Relaxed structures from a DFT study of a free-standing 0.61 nm thick (111) film of CoSi2 (Fm-3m); 6 atomic layers, both faces Si-terminated and cut 0.77 Å above the next Co layer

They can include metastable forms, forms that only their symmetry keeps from distorting, and reference structures, such as a clean host or a free molecule. Many lattices were held, and may come from another functional.

A film (2 Co and 4 Si atoms), relaxed in PBEsol:
6
Lattice="3.757 0 0 1.8785 3.2536 0 0 0 19.6" pbc="T T F"
Si 0 0 7.621
Co 3.757 2.169 8.267
Si 1.878 1.085 9.037
Si 3.757 2.169 10.563
Co 1.878 1.085 11.333
Si 0 0 11.979

A film (2 Co and 4 Si atoms), relaxed in r2SCAN:
6
Lattice="3.757 0 0 1.8785 3.2536 0 0 0 19.6" pbc="T T F"
Si 0 0 7.584
Co 3.757 2.169 8.258
Si 1.878 1.085 9.052
Si 3.757 2.169 10.548
Co 1.878 1.085 11.342
Si 0 0 12.016
